Relaxed structures from a DFT study of one CO2 molecule in organosilicate glass (SiCOH) with two methyl groups to three Si (modelled as Si27C18O45H54)

They can include metastable forms, forms that only their symmetry keeps from distorting, and reference structures, such as a clean host or a free molecule. Many lattices were held, and may come from another functional. Learned potentials proposed many of the starting structures, and made any amorphous part.

A cell of the film with one added CO2 (19 C, 54 H, 47 O and 27 Si atoms), relaxed in r2SCAN+rVV10:
147
Lattice="12.0639 -0.3809 0.3076 -0.384 12.4813 -0.1706 0.303 -0.1637 11.7878" pbc="T T T"
C -0.043 3.388 0.047
H 11.057 2.497 0.273
O -0.337 12.195 0.269
Si 4.009 2.115 0.354
H 5.008 10.984 0.439
Si 6.778 0.551 0.528
H 6.74 10.608 0.546
O 5.516 1.566 0.592
Si 7.601 5.052 0.649
O 8.915 8.902 0.576
H 0.616 2.754 0.65
O 2.365 8.123 0.723
O 1.289 5.704 0.922
O 0.3 9.738 0.945
C 5.965 11.317 0.856
O 2.933 1.103 1.023
Si 11.869 4.684 1.094
O 3.865 3.518 1.157
O 8.426 3.742 1.173
O 6.088 4.901 1.187
O 8.187 6.425 1.245
O 7.927 1.126 1.53
O 3.797 6.124 1.536
Si 0.043 11.232 1.523
Si 2.321 6.754 1.574
Si 4.627 4.774 1.821
Si 8.614 7.882 1.813
H 5.894 11.243 1.946
Si 8.398 2.494 2.205
O 1.393 11.755 2.256
H 10.943 7.4 2.366
Si 2.552 0.701 2.551
O 11.177 4.655 2.569
O 7.335 8.557 2.586
O 9.912 2.335 2.787
C 10.049 7.69 2.922
O 10.906 10.89 2.903
O 1.846 7.064 3.085
O 1.525 1.812 3.162
H 4.752 1.427 3.318
H 4.222 12.148 3.289
O 4.734 4.579 3.439
H 10.274 8.631 3.422
O 7.429 2.828 3.471
C 4.07 0.612 3.588
Si 10.594 3.576 3.615
H 9.863 6.924 3.68
O 5.71 6.964 3.912
H 8.734 0.017 4.019
Si 6.614 8.308 4.002
H 8.172 10.758 4.07
O 2.97 9.127 4.329
Si 1.832 7.962 4.413
O 5.61 9.543 4.351
Si 10.495 11.455 4.381
Si 0.566 2.02 4.464
O 9.4 4.239 4.514
C 8.672 11.649 4.46
H 3.838 0.735 4.647
O 11.767 3.003 4.554
Si 5.446 5.509 4.562
O 0.377 8.607 4.625
Si 7.889 3.652 4.81
O 11.614 0.384 4.875
O 6.858 4.88 5.024
O 7.743 8.145 5.135
Si 4.256 9.505 5.264
O 11.041 10.403 5.489
H 8.335 11.8 5.49
O 2.203 7.022 5.694
H 3.055 11.573 5.748
H 2.302 2.993 5.896
O 4.486 5.669 5.858
C 1.541 2.213 6.015
Si 11.484 8.948 6.037
H 4.782 11.792 6.079
O 10.158 8.029 6.231
C 3.947 11.09 6.154
H 2.042 1.283 6.303
H 8.651 1.825 6.281
C 7.864 2.585 6.3
H 6.895 2.085 6.393
O 4.427 8.284 6.353
Si 3.606 6.874 6.517
Si 8.564 8.129 6.531
H 0.884 2.505 6.841
H 8.305 5.76 7.086
H 7.997 3.21 7.187
H 1.177 10.229 7.173
H 3.766 10.881 7.212
C 0.343 9.53 7.311
O 8.262 9.551 7.271
C 8.07 6.708 7.578
H 0.758 8.576 7.652
H 6.994 6.717 7.783
H 0.105 6.418 7.949
O 5.632 4.154 8.275
C 3.272 6.606 8.298
H 11.772 9.539 8.419
H 5.704 11.232 8.375
H 2.939 5.59 8.523
H 8.612 6.749 8.526
H 5.548 9.475 8.545
H 2.486 7.289 8.636
H 10.56 1.78 8.711
Si 7.892 10.194 8.71
H 12.088 -0.356 8.788
H 8.901 2.386 8.761
O 8.635 11.649 8.781
H 11.029 4.866 8.916
H 4.159 6.828 8.899
C 6.074 10.36 8.921
H 0.679 5.125 9.014
C 11.926 5.451 9.148
H 1.147 12.136 9.159
C 5.274 4.537 9.319
C 0.554 0.131 9.435
C 9.688 1.924 9.357
H 0.723 1.198 9.614
H 4.821 2.132 9.723
H 1.973 10.323 9.74
O 8.469 9.234 9.897
H 5.823 10.495 9.975
Si 9.133 0.334 10.089
H 3.506 1.017 10.066
H 3.186 2.753 10.081
H 9.963 2.62 10.156
H 7.593 3.951 10.199
H 7.481 5.735 10.173
C 3.928 1.991 10.338
H 9.048 4.94 10.29
H 3.486 9.6 10.293
O 4.914 4.92 10.363
O 10.296 7.409 10.354
C 8.004 4.88 10.606
Si 11.61 6.487 10.639
C 2.552 10.061 10.63
O 0.783 7.858 10.685
O 10.89 9.955 10.684
O 7.676 0.477 10.799
H 0.694 3.304 10.831
Si 9.719 8.842 10.838
Si 11.235 11.53 10.955
O 10.207 -0.144 11.224
H 2.798 10.981 11.172
Si 1.615 8.858 11.663
O 11.306 5.519 11.918

A cell of the film with one added CO2 (19 C, 54 H, 47 O and 27 Si atoms), relaxed in r2SCAN+rVV10:
147
Lattice="12.0639 -0.3809 0.3076 -0.384 12.4813 -0.1706 0.303 -0.1637 11.7878" pbc="T T T"
Si 3.952 2.276 0.198
C 5.862 11.468 0.224
H 0.305 2.566 0.5
O 8.89 8.956 0.628
O 11.554 11.746 0.636
O 2.985 1.064 0.698
Si 7.473 5.079 0.66
O 2.163 7.85 0.773
C 5.049 8.45 0.802
O 0.244 9.637 0.797
O 1.163 5.422 0.995
O 8.367 3.792 1.137
Si 11.696 4.533 1.085
O 8.141 6.467 1.123
O 7.684 1.21 1.253
H 5.66 11.366 1.294
O 6.063 4.954 1.442
Si 0.078 11.11 1.447
O 4.011 3.299 1.461
O 3.677 5.913 1.556
Si 2.178 6.493 1.637
O 4.608 8.98 1.743
Si 8.603 7.862 1.808
O 1.538 11.62 1.931
Si 4.604 4.68 2.025
Si 8.258 2.462 2.058
Si 2.661 0.582 2.229
H 10.937 7.319 2.292
O 9.754 2.147 2.63
O 10.997 4.468 2.558
O 7.35 8.5 2.659
H 4.978 1.12 2.913
O 1.617 1.639 2.907
C 10.055 7.576 2.882
O 11.137 10.689 3.007
H 4.221 11.882 3
C 4.202 0.416 3.231
O 1.795 6.772 3.176
O 7.317 2.738 3.36
Si 10.504 3.285 3.543
H 10.297 8.472 3.453
O 4.648 4.58 3.647
H 9.869 6.757 3.582
O 5.768 6.897 4.021
H 9.098 0.025 4.119
Si 6.691 8.228 4.106
H 8.392 10.789 4.219
H 3.997 0.632 4.283
Si 0.775 1.864 4.285
O 11.744 2.655 4.332
O 3.091 8.802 4.327
Si 1.92 7.684 4.492
Si 10.771 11.279 4.483
O 9.38 3.83 4.596
O 5.7 9.435 4.564
C 8.975 11.645 4.573
Si 5.519 5.454 4.7
O 0.502 8.389 4.733
Si 7.8 3.414 4.774
O 12.063 0.11 4.967
O 6.94 4.766 5.013
O 7.88 8.009 5.166
Si 4.259 9.348 5.334
H 2.479 3.245 5.374
H 2.86 11.343 5.53
O 11.171 10.173 5.594
H 8.68 11.841 5.609
C 1.861 2.39 5.673
O 2.319 6.758 5.778
H 4.555 11.751 5.849
H 2.526 1.583 6
C 3.78 10.998 6.014
H 6.458 1.882 6.078
O 4.7 5.618 6.085
Si 11.599 8.714 6.139
H 8.16 1.414 6.189
C 7.479 2.269 6.174
O 10.282 7.771 6.279
H 1.256 2.695 6.534
O 4.376 8.223 6.533
Si 8.691 7.929 6.569
Si 3.68 6.744 6.69
H 7.541 2.792 7.133
H 3.594 10.93 7.09
H 8.455 5.573 7.174
O 8.481 9.359 7.309
H 1.248 10.015 7.295
C 0.434 9.292 7.426
C 8.125 6.524 7.602
H 5.922 10.836 7.579
H 7.034 6.491 7.692
H 0.875 8.349 7.764
H 9.393 2.159 8.102
H 11.859 5.987 8.234
H 0.009 12.328 8.346
C 3.341 6.352 8.447
H 11.009 1.573 8.52
H 2.99 5.32 8.546
H 11.85 9.281 8.534
C 6.152 10.371 8.543
H 8.552 6.619 8.604
H 5.617 9.418 8.588
Si 7.968 10.136 8.627
O 8.738 11.577 8.625
C 10.02 1.812 8.926
H 10.788 4.781 8.938
H 0.466 5.066 8.921
H 2.582 7.012 8.879
H 4.255 6.451 9.046
C 11.687 5.377 9.126
H 5.771 11.028 9.328
H 1.347 11.952 9.447
C 0.769 -0.016 9.537
H 10.139 2.637 9.636
H 0.955 1.051 9.697
H 3.393 2.207 9.683
H 2.205 10.02 9.689
Si 9.295 0.367 9.8
O 8.381 9.278 9.955
H 4.365 3.633 10.079
H 8.514 4.866 10.115
H 6.927 5.63 10.261
O 7.841 0.738 10.425
H 7.082 3.857 10.364
O 10.185 7.386 10.415
H 3.606 9.201 10.378
C 3.618 2.933 10.471
C 7.551 4.812 10.631
Si 11.471 6.407 10.635
O 0.715 7.716 10.597
C 2.685 9.738 10.631
O 10.831 9.931 10.64
H 0.423 3.224 10.726
H 2.71 3.5 10.696
Si 9.645 8.847 10.868
Si 11.236 11.487 10.927
O 10.268 -0.087 11.034
H 2.954 10.65 11.174
H 5.268 10.991 11.469
O 5.792 7.773 11.635
Si 1.569 8.65 11.615
O 5.749 1.549 11.706
Si 7.026 0.559 11.823
H 6.977 10.61 11.767
H 11.062 2.294 11.926
O 11.221 5.469 11.948
C 12.055 2.734 12.035

A cell of the film (18 C, 54 H, 45 O and 27 Si atoms), relaxed in r2SCAN+rVV10:
144
Lattice="12.0639 -0.3809 0.3076 -0.384 12.4813 -0.1706 0.303 -0.1637 11.7878" pbc="T T T"
H 4.934 11.09 0.246
Si 6.737 0.641 0.337
O 5.475 1.655 0.304
Si 3.966 2.244 0.299
H 10.926 2.495 0.276
C 11.899 2.989 0.346
H 6.661 10.687 0.304
H 0.499 2.709 0.607
O 8.876 8.965 0.604
C 5.904 11.403 0.643
O 11.629 11.819 0.634
Si 7.493 5.071 0.652
O 2.932 1.104 0.833
O 2.262 8.047 0.853
O 0.24 9.713 0.896
O 1.225 5.619 0.995
Si 11.785 4.65 1.128
O 8.102 6.486 1.122
O 8.401 3.809 1.165
O 7.821 1.199 1.415
O 3.877 3.437 1.398
O 6.05 4.905 1.359
Si 0.044 11.198 1.51
O 3.737 6.055 1.604
Si 2.249 6.661 1.673
H 5.862 11.316 1.733
Si 8.556 7.893 1.793
Si 4.592 4.747 1.992
Si 8.338 2.52 2.148
O 1.466 11.707 2.105
H 10.886 7.371 2.325
Si 2.592 0.671 2.372
O 11.088 4.606 2.602
O 7.295 8.543 2.617
O 9.842 2.283 2.735
C 9.993 7.636 2.895
O 1.549 1.747 3.019
O 11.008 10.818 2.989
H 4.841 1.343 3.121
H 4.231 12.07 3.107
O 1.821 6.9 3.211
C 4.124 0.56 3.392
O 7.383 2.827 3.432
H 10.219 8.553 3.442
Si 10.559 3.467 3.615
O 4.682 4.597 3.61
H 9.807 6.837 3.618
O 5.73 6.947 4.01
H 8.909 0.031 4.106
Si 6.639 8.288 4.065
H 8.278 10.785 4.208
Si 0.683 1.965 4.384
O 3.02 8.961 4.382
H 3.893 0.698 4.451
O 11.773 2.867 4.473
Si 1.87 7.815 4.528
O 5.637 9.505 4.478
Si 10.63 11.388 4.47
O 9.401 4.061 4.604
C 8.819 11.666 4.564
Si 5.487 5.502 4.686
O 0.428 8.482 4.744
Si 7.853 3.554 4.822
O 11.837 0.27 4.956
O 6.91 4.848 5.062
O 7.816 8.111 5.146
Si 4.253 9.438 5.344
H 2.458 3.125 5.615
O 11.119 10.302 5.57
H 2.965 11.488 5.634
H 8.504 11.854 5.596
C 1.756 2.314 5.84
O 2.269 6.903 5.825
O 4.615 5.661 6.039
H 4.673 11.789 6.002
H 2.33 1.435 6.149
H 6.706 1.872 6.143
Si 11.533 8.847 6.135
C 3.856 11.069 6.11
C 7.652 2.414 6.249
H 8.457 1.678 6.322
O 10.198 7.935 6.304
O 4.413 8.276 6.502
Si 8.601 8.074 6.565
H 1.142 2.626 6.692
Si 3.664 6.825 6.68
H 7.604 2.982 7.183
H 8.384 5.721 7.183
H 3.646 10.945 7.176
O 8.329 9.512 7.279
H 1.201 10.151 7.271
C 0.38 9.438 7.415
C 8.049 6.671 7.611
H 6.959 6.631 7.704
H 0.811 8.495 7.764
H 5.782 11.217 8.113
H 12.046 6.035 8.284
H 0.228 -0.016 8.518
C 3.382 6.445 8.451
H 11.803 9.447 8.52
H 5.579 9.506 8.514
H 10.699 1.778 8.626
H 9.044 2.399 8.562
H 3.021 5.419 8.572
H 8.482 6.769 8.61
Si 7.924 10.212 8.679
O 8.694 11.656 8.713
C 6.104 10.425 8.795
H 2.652 7.12 8.909
H 10.943 4.839 8.966
H 0.608 5.129 9.017
H 4.321 6.533 9.008
C 9.79 1.944 9.214
C 11.835 5.439 9.177
H 1.262 12.089 9.342
C 0.672 0.102 9.513
H 0.845 1.169 9.688
H 3.765 1.822 9.695
H 2.109 10.161 9.747
H 5.796 10.71 9.803
O 8.439 9.279 9.917
Si 9.191 0.382 9.976
H 10.026 2.66 10.009
H 4.551 3.374 10.027
H 8.613 4.925 10.127
H 6.972 5.572 10.225
H 7.245 3.818 10.328
C 3.813 2.657 10.402
H 2.837 3.152 10.417
O 10.264 7.434 10.409
H 3.572 9.444 10.432
O 7.725 0.575 10.65
C 7.642 4.799 10.614
Si 11.555 6.475 10.674
O 0.777 7.794 10.698
C 2.622 9.928 10.685
O 10.859 9.983 10.684
H 0.54 3.305 10.812
Si 9.686 8.878 10.864
Si 11.233 11.549 10.962
O 10.232 -0.075 11.148
H 2.844 10.866 11.204
Si 1.596 8.782 11.699
O 11.254 5.522 11.966
